Relaxed structures from a DFT study of CO2 adsorbed on Mo(110) precovered with 7.1 CO per nm²

They can include metastable forms and reference structures, such as a clean host or a free molecule. Learned potentials proposed many of the starting structures, and made any amorphous part.

A slab (C9Mo64O10), relaxed in rev-vdW-DF2 with the first 32 atoms held:
83
Lattice="10.9074 0 0 -3.6358 10.2836 0 0 0 22.5" pbc="T T F"
Mo 0 0 6
Mo 2.727 0 6
Mo 5.454 0 6
Mo 8.181 0 6
Mo -0.909 2.571 6
Mo 1.818 2.571 6
Mo 4.545 2.571 6
Mo 7.272 2.571 6
Mo -1.818 5.142 6
Mo 0.909 5.142 6
Mo 3.636 5.142 6
Mo 6.363 5.142 6
Mo -2.727 7.713 6
Mo 0 7.713 6
Mo 2.727 7.713 6
Mo 5.454 7.713 6
Mo 0.909 1.285 8.226
Mo 3.636 1.285 8.226
Mo 6.363 1.285 8.226
Mo 9.089 1.285 8.226
Mo 0 3.856 8.226
Mo 2.727 3.856 8.226
Mo 5.454 3.856 8.226
Mo 8.181 3.856 8.226
Mo -0.909 6.427 8.226
Mo 1.818 6.427 8.226
Mo 4.545 6.427 8.226
Mo 7.272 6.427 8.226
Mo -1.818 8.998 8.226
Mo 0.909 8.998 8.226
Mo 3.636 8.998 8.226
Mo 6.363 8.998 8.226
Mo 7.289 2.593 10.436
Mo 6.338 5.127 10.439
Mo 3.65 5.157 10.42
Mo -2.709 7.733 10.428
Mo 7.238 10.247 10.413
Mo 1.777 10.272 10.438
Mo 2.707 0.022 10.498
Mo 8.158 0.012 10.484
Mo -0.883 2.54 10.505
Mo 1.847 2.591 10.467
Mo 4.547 2.557 10.498
Mo -1.8 5.135 10.523
Mo 0.928 5.124 10.459
Mo 0.003 7.697 10.469
Mo 2.76 7.714 10.459
Mo 5.469 7.704 10.464
Mo 9.065 1.279 12.623
Mo 8.196 3.824 12.621
Mo 2.77 3.896 12.603
Mo 5.416 3.89 12.617
Mo -0.886 6.423 12.608
Mo -1.819 8.954 12.622
Mo 0.89 9.018 12.599
Mo 3.655 9.023 12.612
Mo 6.336 9.001 12.604
Mo 0.85 1.187 12.694
Mo 6.354 1.291 12.743
Mo 1.859 6.457 12.66
Mo 4.547 6.464 12.704
Mo 3.65 1.241 12.8
Mo 0.035 3.873 12.808
Mo 7.274 6.419 12.775
C 5.557 0.13 14.246
C 10.719 0.29 14.181
C 1.983 2.178 14.18
C 8.224 7.463 14.234
C 7.34 2.158 14.299
C 6.33 5.378 14.257
O 1.642 3.478 14.381
C -1.029 4.51 14.412
C 0.94 6.969 14.396
C 3.895 7.246 14.461
O 3.005 1.678 14.785
O 6.591 10.141 15.181
O 5.998 4.899 15.292
O -2.31 7.952 15.252
O 1.719 10.024 15.346
O 7.681 2.423 15.396
O -1.411 4.764 15.487
O 0.578 7.159 15.489
O 3.727 7.613 15.556

A slab (C9Mo64O10), relaxed in rev-vdW-DF2 with the first 32 atoms held:
83
Lattice="10.9074 0 0 -3.6358 10.2836 0 0 0 22.5" pbc="T T F"
Mo 0 0 6
Mo 2.727 0 6
Mo 5.454 0 6
Mo 8.181 0 6
Mo -0.909 2.571 6
Mo 1.818 2.571 6
Mo 4.545 2.571 6
Mo 7.272 2.571 6
Mo -1.818 5.142 6
Mo 0.909 5.142 6
Mo 3.636 5.142 6
Mo 6.363 5.142 6
Mo -2.727 7.713 6
Mo 0 7.713 6
Mo 2.727 7.713 6
Mo 5.454 7.713 6
Mo 0.909 1.285 8.226
Mo 3.636 1.285 8.226
Mo 6.363 1.285 8.226
Mo 9.089 1.285 8.226
Mo 0 3.856 8.226
Mo 2.727 3.856 8.226
Mo 5.454 3.856 8.226
Mo 8.181 3.856 8.226
Mo -0.909 6.427 8.226
Mo 1.818 6.427 8.226
Mo 4.545 6.427 8.226
Mo 7.272 6.427 8.226
Mo -1.818 8.998 8.226
Mo 0.909 8.998 8.226
Mo 3.636 8.998 8.226
Mo 6.363 8.998 8.226
Mo 2.752 0.017 10.449
Mo 8.179 0.007 10.43
Mo 1.784 2.548 10.44
Mo 7.295 2.555 10.438
Mo 9.999 2.562 10.434
Mo 0.912 5.141 10.437
Mo 2.727 7.711 10.447
Mo 8.145 7.667 10.409
Mo 4.571 2.595 10.455
Mo -1.797 5.13 10.465
Mo 6.349 5.14 10.484
Mo 3.616 5.16 10.466
Mo 0.001 7.71 10.517
Mo 5.437 7.734 10.453
Mo 1.821 10.26 10.467
Mo 7.272 10.268 10.507
Mo 3.62 1.318 12.56
Mo 5.475 3.828 12.595
Mo -0.92 6.396 12.637
Mo 7.243 6.42 12.596
Mo -1.865 8.899 12.642
Mo 6.34 9.01 12.644
Mo 0.939 1.316 12.723
Mo 6.354 1.27 12.687
Mo 9.118 1.261 12.671
Mo 0.032 3.807 12.665
Mo 2.785 3.932 12.658
Mo 8.211 3.85 12.689
Mo 1.744 6.419 12.727
Mo 4.545 6.456 12.687
Mo 3.638 8.972 12.671
Mo 0.945 8.962 12.78
C 3.668 4.984 14.113
C -0.778 9.911 14.146
C 8.005 8.051 14.181
O 2.409 0.899 14.343
C 5.518 1.897 14.422
C 7.485 4.498 14.466
C 0.815 6.597 14.522
C 0.379 3.412 14.641
C 8.698 1.514 14.655
C 3.392 9.028 14.703
O 4.331 5.741 14.838
O 0.249 9.467 14.774
O 7.59 7.76 15.259
O 5.183 2.172 15.505
O 7.168 4.736 15.561
O 0.36 6.635 15.594
O 8.539 1.609 15.798
O 0.54 3.23 15.772
O 3.277 9.036 15.85

A slab (C9Mo64O10), relaxed in rev-vdW-DF2 with the first 32 atoms held:
83
Lattice="10.9074 0 0 -3.6358 10.2836 0 0 0 22.5" pbc="T T F"
Mo 0 0 6
Mo 2.727 0 6
Mo 5.454 0 6
Mo 8.181 0 6
Mo -0.909 2.571 6
Mo 1.818 2.571 6
Mo 4.545 2.571 6
Mo 7.272 2.571 6
Mo -1.818 5.142 6
Mo 0.909 5.142 6
Mo 3.636 5.142 6
Mo 6.363 5.142 6
Mo -2.727 7.713 6
Mo 0 7.713 6
Mo 2.727 7.713 6
Mo 5.454 7.713 6
Mo 0.909 1.285 8.226
Mo 3.636 1.285 8.226
Mo 6.363 1.285 8.226
Mo 9.089 1.285 8.226
Mo 0 3.856 8.226
Mo 2.727 3.856 8.226
Mo 5.454 3.856 8.226
Mo 8.181 3.856 8.226
Mo -0.909 6.427 8.226
Mo 1.818 6.427 8.226
Mo 4.545 6.427 8.226
Mo 7.272 6.427 8.226
Mo -1.818 8.998 8.226
Mo 0.909 8.998 8.226
Mo 3.636 8.998 8.226
Mo 6.363 8.998 8.226
Mo 5.471 0.028 10.435
Mo -0.881 2.568 10.447
Mo 4.516 2.56 10.442
Mo 6.388 5.167 10.43
Mo -0.02 7.697 10.418
Mo 5.437 7.7 10.447
Mo 0.006 0.008 10.451
Mo 1.798 2.564 10.461
Mo 7.28 2.584 10.502
Mo -1.81 5.124 10.465
Mo 0.912 5.148 10.482
Mo 3.654 5.138 10.479
Mo -2.728 7.731 10.493
Mo 2.705 7.732 10.482
Mo -0.902 10.276 10.508
Mo 4.559 10.252 10.464
Mo 3.643 1.332 12.616
Mo 6.365 1.259 12.619
Mo 8.203 3.832 12.597
Mo -0.915 6.432 12.618
Mo 7.273 6.385 12.603
Mo 1.826 6.461 12.599
Mo 4.537 6.453 12.618
Mo -1.809 9.012 12.619
Mo 3.623 8.994 12.621
Mo 0.933 1.312 12.714
Mo 9.078 1.266 12.667
Mo -0.013 3.848 12.685
Mo 2.774 3.95 12.675
Mo 5.49 3.864 12.789
Mo 0.906 8.998 12.793
Mo 6.367 8.98 12.786
C -0.025 7.825 14.137
C 6.505 4.891 14.207
C 5.101 8.109 14.213
C 4.558 2.781 14.258
C 1.946 9.909 14.296
C 8.326 1.892 14.437
C 2.516 4.997 14.409
C 0.489 2.632 14.469
C 7.483 9.069 14.483
O 1.038 1.598 14.918
O -0.05 3.664 14.923
O -0.513 7.092 14.975
O 6.982 5.426 15.166
O 4.227 2.329 15.305
O 4.797 7.712 15.294
O 2.321 10.216 15.374
O 8.016 2.21 15.515
O 2.423 5.451 15.481
O -2.963 9.072 15.552

A slab (C9Mo64O10), relaxed in rev-vdW-DF2 with the first 32 atoms held:
83
Lattice="10.9074 0 0 -3.6358 10.2836 0 0 0 22.5" pbc="T T F"
Mo 0 0 6
Mo 2.727 0 6
Mo 5.454 0 6
Mo 8.181 0 6
Mo -0.909 2.571 6
Mo 1.818 2.571 6
Mo 4.545 2.571 6
Mo 7.272 2.571 6
Mo -1.818 5.142 6
Mo 0.909 5.142 6
Mo 3.636 5.142 6
Mo 6.363 5.142 6
Mo -2.727 7.713 6
Mo 0 7.713 6
Mo 2.727 7.713 6
Mo 5.454 7.713 6
Mo 0.909 1.285 8.226
Mo 3.636 1.285 8.226
Mo 6.363 1.285 8.226
Mo 9.089 1.285 8.226
Mo 0 3.856 8.226
Mo 2.727 3.856 8.226
Mo 5.454 3.856 8.226
Mo 8.181 3.856 8.226
Mo -0.909 6.427 8.226
Mo 1.818 6.427 8.226
Mo 4.545 6.427 8.226
Mo 7.272 6.427 8.226
Mo -1.818 8.998 8.226
Mo 0.909 8.998 8.226
Mo 3.636 8.998 8.226
Mo 6.363 8.998 8.226
Mo 2.757 0.013 10.441
Mo 8.189 0.031 10.436
Mo 7.294 2.564 10.436
Mo 8.134 7.67 10.4
Mo 1.783 2.548 10.467
Mo -0.901 2.57 10.469
Mo 4.574 2.592 10.453
Mo -1.787 5.133 10.463
Mo 0.908 5.136 10.464
Mo 6.348 5.133 10.473
Mo 3.633 5.151 10.458
Mo -0.027 7.737 10.49
Mo 2.696 7.696 10.454
Mo 5.42 7.735 10.486
Mo -3.62 10.257 10.504
Mo 1.832 10.256 10.482
Mo 3.654 1.306 12.574
Mo 9.118 1.279 12.623
Mo 5.489 3.83 12.585
Mo -0.908 6.431 12.601
Mo 7.244 6.412 12.578
Mo 1.772 6.485 12.616
Mo 6.332 8.991 12.633
Mo 0.957 1.297 12.678
Mo 6.341 1.284 12.699
Mo 8.191 3.833 12.695
Mo 2.799 3.953 12.67
Mo 4.552 6.418 12.67
Mo -1.891 8.887 12.651
Mo 0.044 3.863 12.822
Mo 0.891 8.953 12.757
Mo 3.636 9.006 12.806
C 3.844 4.834 14.133
C 2.727 7.888 14.242
C 8 7.983 14.172
C -0.78 9.852 14.15
C 4.609 10.118 14.183
O 2.463 0.862 14.314
C -0.843 4.835 14.389
C 5.553 1.718 14.52
C 1.037 3.258 14.49
C 7.313 4.24 14.473
O 0.227 9.379 14.782
O 4.432 5.526 14.944
O 8.78 0.408 15.098
O 2.348 7.362 15.24
O 7.585 7.614 15.228
O -1.043 5.31 15.444
O 5.216 1.907 15.613
O 1.372 3.048 15.586
O 6.989 4.4 15.578

A slab (C9Mo64O10), relaxed in rev-vdW-DF2 with the first 32 atoms held:
83
Lattice="10.9074 0 0 -3.6358 10.2836 0 0 0 22.5" pbc="T T F"
Mo 0 0 6
Mo 2.727 0 6
Mo 5.454 0 6
Mo 8.181 0 6
Mo -0.909 2.571 6
Mo 1.818 2.571 6
Mo 4.545 2.571 6
Mo 7.272 2.571 6
Mo -1.818 5.142 6
Mo 0.909 5.142 6
Mo 3.636 5.142 6
Mo 6.363 5.142 6
Mo -2.727 7.713 6
Mo 0 7.713 6
Mo 2.727 7.713 6
Mo 5.454 7.713 6
Mo 0.909 1.285 8.226
Mo 3.636 1.285 8.226
Mo 6.363 1.285 8.226
Mo 9.089 1.285 8.226
Mo 0 3.856 8.226
Mo 2.727 3.856 8.226
Mo 5.454 3.856 8.226
Mo 8.181 3.856 8.226
Mo -0.909 6.427 8.226
Mo 1.818 6.427 8.226
Mo 4.545 6.427 8.226
Mo 7.272 6.427 8.226
Mo -1.818 8.998 8.226
Mo 0.909 8.998 8.226
Mo 3.636 8.998 8.226
Mo 6.363 8.998 8.226
Mo 2.757 0.016 10.443
Mo 8.177 0.015 10.443
Mo 1.782 2.548 10.443
Mo 7.288 2.558 10.429
Mo 9.991 2.57 10.443
Mo 0.908 5.14 10.45
Mo 2.726 7.715 10.442
Mo 8.148 7.667 10.402
Mo 4.57 2.598 10.454
Mo -1.801 5.139 10.453
Mo 6.346 5.134 10.479
Mo 3.616 5.161 10.467
Mo 0.001 7.712 10.523
Mo 5.439 7.73 10.458
Mo 1.825 10.259 10.454
Mo 7.271 10.269 10.513
Mo 3.638 1.304 12.555
Mo 5.5 3.845 12.624
Mo 2.785 3.924 12.648
Mo -0.933 6.409 12.639
Mo 7.25 6.406 12.593
Mo 6.356 8.999 12.633
Mo 0.954 1.329 12.69
Mo 6.348 1.299 12.687
Mo 9.104 1.272 12.701
Mo 0.024 3.846 12.681
Mo 8.195 3.85 12.663
Mo 1.758 6.432 12.729
Mo 4.537 6.47 12.673
Mo -1.865 8.906 12.658
Mo 3.626 8.992 12.674
Mo 0.961 8.967 12.79
C 3.77 4.911 14.078
C -2.734 7.829 14.138
C -0.767 9.92 14.146
O 2.462 0.92 14.334
C 9.813 0.577 14.471
C 5.684 1.96 14.489
C 0.762 3.398 14.524
C 0.829 6.587 14.528
C 8.555 3.716 14.672
C 3.393 9.137 14.704
O 4.499 5.601 14.806
O 0.263 9.459 14.767
O 7.746 7.307 15.132
O 10.129 0.263 15.552
O 5.388 2.267 15.572
O 1.039 3.204 15.635
O 0.372 6.611 15.598
O 8.678 3.669 15.82
O 3.294 9.189 15.852
